Relaxed surfaces of Ba2Ru3O10 (C2/m)

Miller indices refer to the conventional cell with roughly a = 18.6 Å, b = 5.9 Å, c = 7.9 Å, beta = 112.6°. A slab's termination, or an adsorbate's site, needn't be the most stable one. Unless it was free, the lattice is the bulk crystal's, which may come from another functional.

A (001) slab (16 Ba, 80 O and 24 Ru atoms, net moment 0.4 μB), relaxed in RPBE with the first 80 atoms held:
120
Lattice="9.7887 0 0 3.6714 11.1967 0 0 0 31.1123" pbc="T T F"
Ru 4.09 1.781 11.649
Ru 5.925 7.38 11.649
O 2.366 0.888 11.687
Ru 0.495 1.489 11.747
O 3.211 3.499 11.69
O 4.202 6.487 11.687
Ru 2.33 7.087 11.747
O 5.047 9.097 11.69
O 4.894 0 11.751
O 8.413 2.1 11.812
O 5.812 2.799 11.751
Ru 11.13 4.11 11.755
O 9.259 4.71 11.814
O 6.73 5.598 11.751
O 10.249 7.698 11.812
O 7.648 8.398 11.751
Ru 12.965 9.708 11.755
O 11.094 10.309 11.814
Ru 7.535 3.817 11.853
Ru 9.37 9.415 11.853
O 1.911 5.58 12.927
O 3.747 11.178 12.927
O 0.973 2.769 13.229
O 2.809 8.367 13.229
O 7.401 3.859 13.674
O 9.236 9.458 13.674
O 4.151 1.774 13.786
Ba 4.583 4.715 13.82
O 5.986 7.372 13.786
Ba 6.419 10.313 13.82
Ba 6.996 0.906 13.923
Ba 8.832 6.504 13.923
O 10.214 4.517 15.232
O 12.049 10.115 15.232
O 9.072 1.897 15.295
O 10.908 7.495 15.295
Ru 10.624 2.785 15.418
Ru 12.46 8.383 15.418
O 1.954 1.196 15.511
O 3.79 6.795 15.511
O 2.816 3.442 15.602
O 4.652 9.04 15.602
Ru 3.935 1.853 15.694
Ru 5.77 7.451 15.695
O 5.487 2.741 15.817
O 7.323 8.339 15.817
O 4.345 0.121 15.88
O 6.181 5.719 15.88
Ba 7.563 3.732 17.189
Ba 9.399 9.33 17.189
O 10.408 2.864 17.326
Ba 2.023 5.522 17.293
O 12.244 8.463 17.326
Ba 3.859 11.12 17.293
O 7.158 0.779 17.439
O 8.994 6.377 17.439
O 3.797 1.869 17.883
O 5.633 7.468 17.883
O 4.695 4.656 18.186
O 6.53 10.255 18.186
Ru 7.024 0.821 19.26
O 6.146 2.538 19.301
O 7.136 5.526 19.298
Ru 8.86 6.419 19.259
O 7.981 8.137 19.301
O 8.972 11.125 19.298
Ru 3.429 0.529 19.358
O 1.559 1.14 19.422
O 8.747 1.839 19.362
Ru 4.275 3.149 19.365
O 2.404 3.75 19.425
O 9.665 4.638 19.361
Ru 5.265 6.127 19.358
O 3.395 6.738 19.422
O 10.582 7.437 19.362
Ru 6.111 8.748 19.365
O 4.24 9.348 19.425
O 11.5 10.236 19.362
Ru 10.469 2.857 19.463
Ru 12.305 8.455 19.464
O 3.833 8.051 7.614
O 9.542 3.209 7.661
O 1.702 1.04 8.025
O 2.611 3.78 8.025
O 10.78 7.461 8.019
O 11.668 10.198 8.023
Ru 1.254 2.71 8.361
Ru 12.139 8.533 8.353
Ba 4.684 4.661 9.692
Ba 6.514 10.288 9.687
Ba 7.022 0.927 9.768
O 4.291 1.735 9.805
Ba 8.848 6.497 9.769
O 6.097 7.342 9.798
O 7.347 3.853 9.946
O 9.157 9.457 9.97
O 0.928 2.799 10.184
O 12.44 8.429 10.178
O 9.728 0.018 10.515
O 11.56 5.614 10.516
O 4.834 4.622 20.596
O 6.667 10.218 20.597
O 3.955 1.807 20.934
O 5.678 7.437 20.929
O 7.238 0.78 21.142
O 9.047 6.383 21.166
O 10.298 2.895 21.314
Ba 7.546 3.74 21.344
O 12.104 8.501 21.307
Ba 9.373 9.31 21.345
Ba 1.922 5.576 21.421
Ba 3.763 11.145 21.425
Ru 4.256 1.704 22.759
Ru 5.352 7.526 22.751
O 4.727 0.039 23.089
O 5.615 2.775 23.093
O 3.995 6.456 23.087
O 4.904 9.196 23.087
O 2.773 2.186 23.499
O 6.852 7.027 23.451

A (001) slab (16 Ba, 80 O and 24 Ru atoms, net moment 0.6 μB), relaxed in RPBE with the first 62 atoms held:
120
Lattice="9.7887 0 0 3.6714 11.1967 0 0 0 31.1123" pbc="T T F"
O 9.542 3.209 6.411
O 3.833 8.051 6.364
O 1.702 1.04 6.775
O 2.611 3.78 6.775
O 10.78 7.461 6.769
O 11.668 10.198 6.773
Ru 1.254 2.71 7.111
Ru 12.139 8.533 7.103
Ba 4.684 4.661 8.442
Ba 6.514 10.288 8.437
Ba 7.022 0.927 8.518
Ba 8.848 6.497 8.519
O 6.097 7.342 8.548
O 4.291 1.735 8.555
O 7.347 3.853 8.696
O 9.157 9.457 8.72
O 0.928 2.799 8.934
O 12.44 8.429 8.928
O 9.728 0.018 9.265
O 11.56 5.614 9.266
O 2.366 0.888 10.437
Ru 4.09 1.781 10.399
O 3.211 3.499 10.44
O 4.202 6.487 10.437
Ru 5.925 7.38 10.399
O 5.047 9.097 10.44
O 4.894 0 10.501
Ru 0.495 1.489 10.497
O 5.812 2.799 10.501
Ru 11.13 4.11 10.505
O 6.73 5.598 10.501
Ru 2.33 7.087 10.497
O 7.648 8.398 10.501
Ru 12.965 9.708 10.505
O 8.413 2.1 10.562
Ru 7.535 3.817 10.603
O 9.259 4.71 10.564
O 10.249 7.698 10.562
Ru 9.37 9.415 10.603
O 11.094 10.309 10.564
O 1.911 5.58 11.677
O 3.747 11.178 11.677
O 0.973 2.769 11.979
O 2.809 8.367 11.979
O 7.401 3.859 12.424
O 9.236 9.458 12.424
O 4.151 1.774 12.536
O 5.986 7.372 12.536
Ba 4.583 4.715 12.57
Ba 6.419 10.313 12.57
Ba 6.996 0.906 12.673
Ba 8.832 6.504 12.673
O 9.072 1.897 14.045
O 10.214 4.517 13.982
O 10.908 7.495 14.045
O 12.049 10.115 13.982
Ru 10.624 2.785 14.168
Ru 12.46 8.383 14.168
O 1.954 1.196 14.261
O 3.79 6.795 14.261
O 2.816 3.442 14.352
O 4.652 9.04 14.352
Ru 3.926 1.85 14.456
Ru 5.759 7.449 14.458
O 5.491 2.715 14.593
O 7.323 8.314 14.597
O 4.319 0.116 14.655
O 6.153 5.715 14.659
Ba 7.575 3.721 15.983
Ba 9.41 9.317 15.986
O 10.466 2.892 16.055
Ba 1.947 5.509 16.052
O 12.288 8.501 16.057
Ba 3.796 11.114 16.055
O 7.065 0.729 16.325
O 8.866 6.301 16.291
O 3.751 1.865 16.677
O 5.556 7.475 16.672
O 4.61 4.651 16.937
O 6.439 10.258 16.941
O 8.736 1.854 17.83
O 10.521 7.455 17.813
O 9.483 4.516 18.042
Ru 3.314 0.506 18.122
Ru 6.846 0.849 18.106
O 6.09 2.616 18.13
Ru 4.173 3.186 18.128
Ru 5.12 6.113 18.118
Ru 8.67 6.454 18.078
O 7.88 8.193 18.13
Ru 5.963 8.793 18.128
O 11.268 10.097 18.082
O 1.485 1.136 18.225
Ru 10.328 2.832 18.227
O 6.995 5.527 18.181
O 3.28 6.71 18.191
Ru 12.135 8.419 18.223
O 8.854 11.092 18.183
O 2.296 3.745 18.283
O 4.091 9.381 18.273
O 4.688 4.641 19.386
O 6.519 10.232 19.388
O 3.868 1.814 19.687
O 5.54 7.459 19.678
O 7.365 0.836 19.852
O 9.143 6.383 19.863
O 10.073 2.804 20.071
O 11.869 8.339 20.058
Ba 7.479 3.781 20.163
Ba 9.279 9.254 20.16
Ba 2.059 5.51 20.276
Ba 3.923 11.147 20.286
Ru 4.197 1.696 21.512
Ru 5.359 7.521 21.529
O 4.705 0.034 21.819
O 5.542 2.79 21.841
O 4.056 6.405 21.937
O 4.894 9.178 21.919
O 6.931 7.047 22.108
O 2.697 2.144 22.258

A (001) slab with H added as an adsorbate (16 Ba, 1 H, 80 O and 24 Ru atoms, net moment 2.4 μB), relaxed in RPBE with the first 62 atoms held:
121
Lattice="9.7887 0 0 3.6714 11.1967 0 0 0 31.1123" pbc="T T F"
O 9.542 3.209 6.411
O 3.833 8.051 6.364
O 1.702 1.04 6.775
O 2.611 3.78 6.775
O 10.78 7.461 6.769
O 11.668 10.198 6.773
Ru 1.254 2.71 7.111
Ru 12.139 8.533 7.103
Ba 4.684 4.661 8.442
Ba 6.514 10.288 8.437
Ba 7.022 0.927 8.518
Ba 8.848 6.497 8.519
O 6.097 7.342 8.548
O 4.291 1.735 8.555
O 7.347 3.853 8.696
O 9.157 9.457 8.72
O 0.928 2.799 8.934
O 12.44 8.429 8.928
O 9.728 0.018 9.265
O 11.56 5.614 9.266
O 2.366 0.888 10.437
Ru 4.09 1.781 10.399
O 3.211 3.499 10.44
O 4.202 6.487 10.437
Ru 5.925 7.38 10.399
O 5.047 9.097 10.44
O 4.894 0 10.501
Ru 0.495 1.489 10.497
O 5.812 2.799 10.501
Ru 11.13 4.11 10.505
O 6.73 5.598 10.501
Ru 2.33 7.087 10.497
O 7.648 8.398 10.501
Ru 12.965 9.708 10.505
O 8.413 2.1 10.562
Ru 7.535 3.817 10.603
O 9.259 4.71 10.564
O 10.249 7.698 10.562
Ru 9.37 9.415 10.603
O 11.094 10.309 10.564
O 1.911 5.58 11.677
O 3.747 11.178 11.677
O 0.973 2.769 11.979
O 2.809 8.367 11.979
O 7.401 3.859 12.424
O 9.236 9.458 12.424
O 4.151 1.774 12.536
O 5.986 7.372 12.536
Ba 4.583 4.715 12.57
Ba 6.419 10.313 12.57
Ba 6.996 0.906 12.673
Ba 8.832 6.504 12.673
O 9.072 1.897 14.045
O 10.214 4.517 13.982
O 10.908 7.495 14.045
O 12.049 10.115 13.982
Ru 10.624 2.785 14.168
Ru 12.46 8.383 14.168
O 1.954 1.196 14.261
O 3.79 6.795 14.261
O 2.816 3.442 14.352
O 4.652 9.04 14.352
Ru 3.931 1.851 14.454
Ru 5.763 7.448 14.461
O 4.341 0.117 14.639
O 5.494 2.723 14.583
O 6.165 5.715 14.639
O 7.316 8.331 14.581
Ba 7.58 3.755 15.94
Ba 9.397 9.314 15.935
Ba 1.993 5.502 16.029
Ba 3.813 11.144 16.036
O 10.464 2.933 16.067
O 12.243 8.405 16.076
O 8.941 6.361 16.209
O 7.109 0.758 16.263
O 3.759 1.869 16.648
O 5.619 7.465 16.65
O 4.656 4.629 16.912
O 6.496 10.265 16.901
O 8.713 1.975 17.819
O 11.288 10.07 17.942
Ru 6.88 0.844 18.041
Ru 8.81 6.421 18.034
Ru 3.347 0.522 18.09
O 6.11 2.599 18.104
Ru 4.203 3.178 18.114
Ru 5.198 6.078 18.093
O 7.944 8.153 18.123
Ru 6.068 8.795 18.09
O 8.888 11.088 18.105
O 1.464 1.116 18.196
Ru 10.366 2.84 18.234
O 9.601 4.643 18.21
O 7.085 5.527 18.158
O 3.375 6.715 18.178
O 10.569 7.33 18.196
Ru 12.271 8.448 18.173
O 4.183 9.413 18.17
O 2.336 3.72 18.285
O 6.57 10.25 19.342
O 4.763 4.624 19.353
O 5.603 7.439 19.631
O 3.889 1.784 19.664
O 7.402 0.753 19.787
O 12.12 8.552 20.029
O 10.107 2.752 20.071
Ba 9.485 9.319 20.079
Ba 7.472 3.689 20.153
Ba 1.906 5.601 20.198
O 9.049 6.457 20.284
Ba 4.012 11.057 20.304
H 8.255 6.581 20.847
Ru 4.185 1.625 21.494
Ru 5.326 7.397 21.482
O 5.486 2.767 21.838
O 8.439 11.185 21.784
O 3.912 6.424 21.857
O 5.101 9.089 21.925
O 6.822 6.681 22.055
O 2.659 1.975 22.233

A (001) slab (16 Ba, 80 O and 24 Ru atoms, net moment 0.9 μB), relaxed in RPBE with the first 62 atoms held:
120
Lattice="9.7887 0 0 3.6714 11.1967 0 0 0 31.1123" pbc="T T F"
O 9.542 3.209 6.411
O 3.833 8.051 6.364
O 1.702 1.04 6.775
O 2.611 3.78 6.775
O 10.78 7.461 6.769
O 11.668 10.198 6.773
Ru 1.254 2.71 7.111
Ru 12.139 8.533 7.103
Ba 4.684 4.661 8.442
Ba 6.514 10.288 8.437
Ba 7.022 0.927 8.518
Ba 8.848 6.497 8.519
O 6.097 7.342 8.548
O 4.291 1.735 8.555
O 7.347 3.853 8.696
O 9.157 9.457 8.72
O 0.928 2.799 8.934
O 12.44 8.429 8.928
O 9.728 0.018 9.265
O 11.56 5.614 9.266
O 2.366 0.888 10.437
Ru 4.09 1.781 10.399
O 3.211 3.499 10.44
O 4.202 6.487 10.437
Ru 5.925 7.38 10.399
O 5.047 9.097 10.44
O 4.894 0 10.501
Ru 0.495 1.489 10.497
O 5.812 2.799 10.501
Ru 11.13 4.11 10.505
O 6.73 5.598 10.501
Ru 2.33 7.087 10.497
O 7.648 8.398 10.501
Ru 12.965 9.708 10.505
O 8.413 2.1 10.562
Ru 7.535 3.817 10.603
O 9.259 4.71 10.564
O 10.249 7.698 10.562
Ru 9.37 9.415 10.603
O 11.094 10.309 10.564
O 1.911 5.58 11.677
O 3.747 11.178 11.677
O 0.973 2.769 11.979
O 2.809 8.367 11.979
O 7.401 3.859 12.424
O 9.236 9.458 12.424
O 4.151 1.774 12.536
O 5.986 7.372 12.536
Ba 4.583 4.715 12.57
Ba 6.419 10.313 12.57
Ba 6.996 0.906 12.673
Ba 8.832 6.504 12.673
O 9.072 1.897 14.045
O 10.214 4.517 13.982
O 10.908 7.495 14.045
O 12.049 10.115 13.982
Ru 10.624 2.785 14.168
Ru 12.46 8.383 14.168
O 1.954 1.196 14.261
O 3.79 6.795 14.261
O 2.816 3.442 14.352
O 4.652 9.04 14.352
Ru 3.928 1.856 14.454
Ru 5.758 7.451 14.458
O 5.486 2.73 14.591
O 7.325 8.316 14.594
O 4.325 0.124 14.66
O 6.154 5.718 14.664
Ba 7.581 3.739 15.998
Ba 9.405 9.327 15.973
O 10.463 2.901 16.055
Ba 1.953 5.515 16.056
O 12.281 8.428 16.05
Ba 3.789 11.135 16.061
O 7.013 0.828 16.304
O 8.937 6.321 16.316
O 3.756 1.882 16.697
O 5.557 7.489 16.666
O 4.596 4.663 16.949
O 6.455 10.276 16.942
O 8.725 1.889 17.813
O 11.326 10.144 17.848
O 10.526 7.49 17.974
Ru 3.32 0.522 18.131
Ru 6.854 0.889 18.09
O 9.508 4.537 18.1
Ru 5.116 6.133 18.117
Ru 8.675 6.475 18.097
O 7.886 8.21 18.123
Ru 5.98 8.806 18.123
O 1.482 1.14 18.247
O 6.094 2.648 18.193
Ru 4.17 3.204 18.151
O 7.001 5.546 18.16
O 3.278 6.742 18.215
Ru 12.159 8.484 18.205
O 4.116 9.41 18.237
O 8.864 11.114 18.173
Ru 10.319 2.83 18.264
O 2.29 3.744 18.308
O 4.689 4.674 19.393
O 6.533 10.238 19.391
O 3.864 1.822 19.706
O 5.542 7.458 19.671
O 7.394 0.711 19.805
O 9.069 6.388 19.917
O 11.938 8.582 20.046
O 10.042 2.779 20.098
Ba 9.297 9.291 20.139
Ba 7.469 3.915 20.226
Ba 1.957 5.573 20.21
Ba 3.965 11.073 20.334
Ru 4.207 1.695 21.526
Ru 5.323 7.419 21.521
O 4.742 0.038 21.821
O 5.55 2.796 21.842
O 3.901 6.448 21.894
O 5.049 9.107 21.962
O 6.823 6.725 22.078
O 2.71 2.108 22.292

A (001) slab with CH3 added as an adsorbate (16 Ba, 1 C, 3 H, 80 O and 24 Ru atoms), relaxed in RPBE with the first 62 atoms held:
124
Lattice="9.7887 0 0 3.6714 11.1967 0 0 0 31.1123" pbc="T T F"
O 9.542 3.209 6.411
O 3.833 8.051 6.364
O 1.702 1.04 6.775
O 2.611 3.78 6.775
O 10.78 7.461 6.769
O 11.668 10.198 6.773
Ru 1.254 2.71 7.111
Ru 12.139 8.533 7.103
Ba 4.684 4.661 8.442
Ba 6.514 10.288 8.437
Ba 7.022 0.927 8.518
Ba 8.848 6.497 8.519
O 6.097 7.342 8.548
O 4.291 1.735 8.555
O 7.347 3.853 8.696
O 9.157 9.457 8.72
O 0.928 2.799 8.934
O 12.44 8.429 8.928
O 9.728 0.018 9.265
O 11.56 5.614 9.266
O 2.366 0.888 10.437
Ru 4.09 1.781 10.399
O 3.211 3.499 10.44
O 4.202 6.487 10.437
Ru 5.925 7.38 10.399
O 5.047 9.097 10.44
O 4.894 0 10.501
Ru 0.495 1.489 10.497
O 5.812 2.799 10.501
Ru 11.13 4.11 10.505
O 6.73 5.598 10.501
Ru 2.33 7.087 10.497
O 7.648 8.398 10.501
Ru 12.965 9.708 10.505
O 8.413 2.1 10.562
Ru 7.535 3.817 10.603
O 9.259 4.71 10.564
O 10.249 7.698 10.562
Ru 9.37 9.415 10.603
O 11.094 10.309 10.564
O 1.911 5.58 11.677
O 3.747 11.178 11.677
O 0.973 2.769 11.979
O 2.809 8.367 11.979
O 7.401 3.859 12.424
O 9.236 9.458 12.424
O 4.151 1.774 12.536
O 5.986 7.372 12.536
Ba 4.583 4.715 12.57
Ba 6.419 10.313 12.57
Ba 6.996 0.906 12.673
Ba 8.832 6.504 12.673
O 9.072 1.897 14.045
O 10.214 4.517 13.982
O 10.908 7.495 14.045
O 12.049 10.115 13.982
Ru 10.624 2.785 14.168
Ru 12.46 8.383 14.168
O 1.954 1.196 14.261
O 3.79 6.795 14.261
O 2.816 3.442 14.352
O 4.652 9.04 14.352
Ru 3.934 1.851 14.464
Ru 5.769 7.452 14.455
O 4.333 0.114 14.624
O 5.496 2.723 14.579
O 6.188 5.719 14.632
O 7.33 8.324 14.587
Ba 7.604 3.722 15.896
Ba 9.46 9.36 15.907
Ba 3.837 11.097 16.035
O 10.368 2.789 16.089
Ba 1.975 5.563 16.053
O 12.263 8.539 16.057
O 7.303 0.665 16.318
O 8.977 6.366 16.275
O 3.791 1.865 16.595
O 5.574 7.479 16.632
O 4.65 4.72 16.862
O 6.446 10.232 16.895
O 6.154 2.589 17.941
O 10.522 7.667 17.87
Ru 3.41 0.465 18.048
Ru 4.3 3.193 18.021
O 9.476 4.473 17.954
Ru 8.704 6.469 18.046
O 8.927 11.084 18.017
Ru 6.977 0.821 18.132
O 2.388 3.801 18.139
O 7.044 5.525 18.091
Ru 5.166 6.139 18.071
O 7.917 8.206 18.097
Ru 6.007 8.782 18.094
O 1.59 1.147 18.191
Ru 10.467 2.865 18.207
O 3.279 6.705 18.216
O 4.135 9.345 18.303
Ru 12.187 8.424 18.381
O 8.731 1.747 18.454
O 11.431 10.253 18.544
O 4.788 4.62 19.307
O 6.602 10.231 19.342
O 3.937 1.853 19.521
O 5.619 7.461 19.644
O 9.19 6.345 19.79
Ba 7.706 3.762 20.041
O 10.392 2.996 20.083
Ba 9.307 9.258 20.149
Ba 0.356 0.054 20.221
O 6.621 1.026 20.174
O 11.944 8.206 20.176
Ba 2.371 5.197 20.402
Ru 4.995 1.607 21.17
Ru 5.518 7.625 21.5
O 4.745 0.052 21.896
O 5.955 2.875 21.903
O 4.873 9.227 21.858
O 3.366 2.443 22.009
O 4.393 6.353 21.982
O 7.167 7.394 22.02
C 3.432 2.65 23.404
H 2.518 3.169 23.747
H 4.31 3.273 23.67
H 3.52 1.694 23.956

A (001) slab (16 Ba, 80 O and 24 Ru atoms, net moment 0.2 μB), relaxed in RPBE with the first 62 atoms held:
120
Lattice="9.7887 0 0 3.6714 11.1967 0 0 0 31.1123" pbc="T T F"
O 9.542 3.209 6.411
O 3.833 8.051 6.364
O 1.702 1.04 6.775
O 2.611 3.78 6.775
O 10.78 7.461 6.769
O 11.668 10.198 6.773
Ru 1.254 2.71 7.111
Ru 12.139 8.533 7.103
Ba 4.684 4.661 8.442
Ba 6.514 10.288 8.437
Ba 7.022 0.927 8.518
Ba 8.848 6.497 8.519
O 6.097 7.342 8.548
O 4.291 1.735 8.555
O 7.347 3.853 8.696
O 9.157 9.457 8.72
O 0.928 2.799 8.934
O 12.44 8.429 8.928
O 9.728 0.018 9.265
O 11.56 5.614 9.266
O 2.366 0.888 10.437
Ru 4.09 1.781 10.399
O 3.211 3.499 10.44
O 4.202 6.487 10.437
Ru 5.925 7.38 10.399
O 5.047 9.097 10.44
O 4.894 0 10.501
Ru 0.495 1.489 10.497
O 5.812 2.799 10.501
Ru 11.13 4.11 10.505
O 6.73 5.598 10.501
Ru 2.33 7.087 10.497
O 7.648 8.398 10.501
Ru 12.965 9.708 10.505
O 8.413 2.1 10.562
Ru 7.535 3.817 10.603
O 9.259 4.71 10.564
O 10.249 7.698 10.562
Ru 9.37 9.415 10.603
O 11.094 10.309 10.564
O 1.911 5.58 11.677
O 3.747 11.178 11.677
O 0.973 2.769 11.979
O 2.809 8.367 11.979
O 7.401 3.859 12.424
O 9.236 9.458 12.424
O 4.151 1.774 12.536
O 5.986 7.372 12.536
Ba 4.583 4.715 12.57
Ba 6.419 10.313 12.57
Ba 6.996 0.906 12.673
Ba 8.832 6.504 12.673
O 9.072 1.897 14.045
O 10.214 4.517 13.982
O 10.908 7.495 14.045
O 12.049 10.115 13.982
Ru 10.624 2.785 14.168
Ru 12.46 8.383 14.168
O 1.954 1.196 14.261
O 3.79 6.795 14.261
O 2.816 3.442 14.352
O 4.652 9.04 14.352
Ru 3.941 1.85 14.445
Ru 5.756 7.444 14.437
O 4.333 0.109 14.632
O 5.522 2.702 14.579
O 7.322 8.315 14.596
O 6.174 5.719 14.695
Ba 7.58 3.727 15.972
O 12.277 8.474 16
Ba 9.361 9.327 15.972
Ba 3.953 11.052 16.039
O 10.323 2.81 16.108
Ba 2.049 5.593 16.062
O 7.37 0.467 16.421
O 9.142 6.507 16.426
O 3.85 1.856 16.625
O 5.528 7.497 16.813
O 4.646 4.696 17.014
O 6.495 10.266 17.022
O 9.369 4.468 18.035
Ru 4.257 3.083 18.136
O 2.364 3.837 18.131
Ru 8.63 6.406 18.141
O 10.667 8.105 18.106
Ru 3.441 0.585 18.161
Ru 7.055 0.768 18.165
O 1.574 1.182 18.176
O 6.183 2.513 18.163
Ru 10.467 2.893 18.234
O 7.003 5.483 18.183
Ru 5.1 6.125 18.213
O 7.894 8.188 18.194
Ru 6.041 8.831 18.219
O 8.986 11.116 18.233
O 4.08 9.419 18.446
O 3.229 6.753 18.461
O 8.695 1.781 18.552
Ru 12.253 8.505 18.847
O 11.475 10.484 19.162
O 4.758 4.55 19.433
O 6.627 10.319 19.469
O 3.826 1.878 19.586
O 9.235 6.414 19.848
O 5.618 7.49 19.751
O 10.464 3.042 20.112
Ba 7.689 3.789 20.238
Ba 0.444 0.222 20.435
Ba 9.113 9.244 20.362
Ba 2.423 5.143 20.493
O 12.037 8.214 20.577
Ru 5.563 7.651 21.615
O 8.322 1.491 21.966
O 7.257 7.472 22.047
O 4.927 9.245 21.99
O 4.506 6.322 22.087
O 5.965 2.816 22.326
O 9.602 11.133 22.329
Ru 6.79 1.362 22.888
O 7.118 1.425 24.569

A (001) slab with H added as an adsorbate (16 Ba, 1 H, 80 O and 24 Ru atoms, net moment 2.4 μB), relaxed in RPBE with the first 62 atoms held:
121
Lattice="9.7887 0 0 3.6714 11.1967 0 0 0 31.1123" pbc="T T F"
O 9.542 3.209 6.411
O 3.833 8.051 6.364
O 1.702 1.04 6.775
O 2.611 3.78 6.775
O 10.78 7.461 6.769
O 11.668 10.198 6.773
Ru 1.254 2.71 7.111
Ru 12.139 8.533 7.103
Ba 4.684 4.661 8.442
Ba 6.514 10.288 8.437
Ba 7.022 0.927 8.518
Ba 8.848 6.497 8.519
O 6.097 7.342 8.548
O 4.291 1.735 8.555
O 7.347 3.853 8.696
O 9.157 9.457 8.72
O 0.928 2.799 8.934
O 12.44 8.429 8.928
O 9.728 0.018 9.265
O 11.56 5.614 9.266
O 2.366 0.888 10.437
Ru 4.09 1.781 10.399
O 3.211 3.499 10.44
O 4.202 6.487 10.437
Ru 5.925 7.38 10.399
O 5.047 9.097 10.44
O 4.894 0 10.501
Ru 0.495 1.489 10.497
O 5.812 2.799 10.501
Ru 11.13 4.11 10.505
O 6.73 5.598 10.501
Ru 2.33 7.087 10.497
O 7.648 8.398 10.501
Ru 12.965 9.708 10.505
O 8.413 2.1 10.562
Ru 7.535 3.817 10.603
O 9.259 4.71 10.564
O 10.249 7.698 10.562
Ru 9.37 9.415 10.603
O 11.094 10.309 10.564
O 1.911 5.58 11.677
O 3.747 11.178 11.677
O 0.973 2.769 11.979
O 2.809 8.367 11.979
O 7.401 3.859 12.424
O 9.236 9.458 12.424
O 4.151 1.774 12.536
O 5.986 7.372 12.536
Ba 4.583 4.715 12.57
Ba 6.419 10.313 12.57
Ba 6.996 0.906 12.673
Ba 8.832 6.504 12.673
O 9.072 1.897 14.045
O 10.214 4.517 13.982
O 10.908 7.495 14.045
O 12.049 10.115 13.982
Ru 10.624 2.785 14.168
Ru 12.46 8.383 14.168
O 1.954 1.196 14.261
O 3.79 6.795 14.261
O 2.816 3.442 14.352
O 4.652 9.04 14.352
Ru 5.744 7.446 14.379
Ru 3.93 1.851 14.455
O 5.52 2.691 14.619
O 7.327 8.307 14.572
O 4.294 0.109 14.67
O 6.168 5.749 14.776
Ba 7.581 3.747 16.026
O 12.313 8.422 15.996
O 10.36 2.893 16.097
Ba 2.091 5.563 16.07
Ba 9.256 9.342 16.07
Ba 3.915 11.035 16.091
O 7.299 0.297 16.528
O 3.746 1.886 16.667
O 9.325 6.724 16.719
O 5.506 7.495 17.064
O 4.634 4.763 17.164
O 6.422 10.198 17.177
O 8.656 1.939 18.106
O 6.114 2.605 18.14
O 9.425 4.567 18.137
Ru 3.345 0.591 18.217
Ru 6.873 0.889 18.155
O 1.471 1.178 18.235
Ru 10.353 2.879 18.207
Ru 4.145 3.138 18.19
O 2.279 3.834 18.219
O 8.87 11.148 18.214
O 10.901 8.975 18.328
Ru 8.676 6.392 18.361
O 7.04 5.497 18.47
Ru 5.111 6.169 18.47
O 7.879 8.151 18.486
Ru 6.011 8.778 18.456
O 3.175 6.722 18.669
O 4.078 9.424 18.731
Ru 12.34 8.423 19.165
O 3.786 1.886 19.627
O 4.671 4.528 19.564
O 6.583 10.359 19.614
O 7.353 0.401 19.824
O 9.606 6.616 19.888
O 5.572 7.508 20.022
O 10.274 2.942 20.14
Ba 7.556 3.473 20.299
Ba 2.217 4.986 20.535
Ba 9.127 9.556 20.513
Ba 0.51 0.284 20.637
O 12.114 8.392 20.901
Ru 5.771 7.883 21.882
O 4.771 6.239 22.229
O 7.488 7.814 22.187
O 4.975 9.357 22.351
O 8.586 1.419 22.502
O 6.157 2.718 22.568
O 9.834 11.062 22.823
H 4.819 6.064 23.186
Ru 6.991 1.335 23.299
O 7.17 1.559 24.991
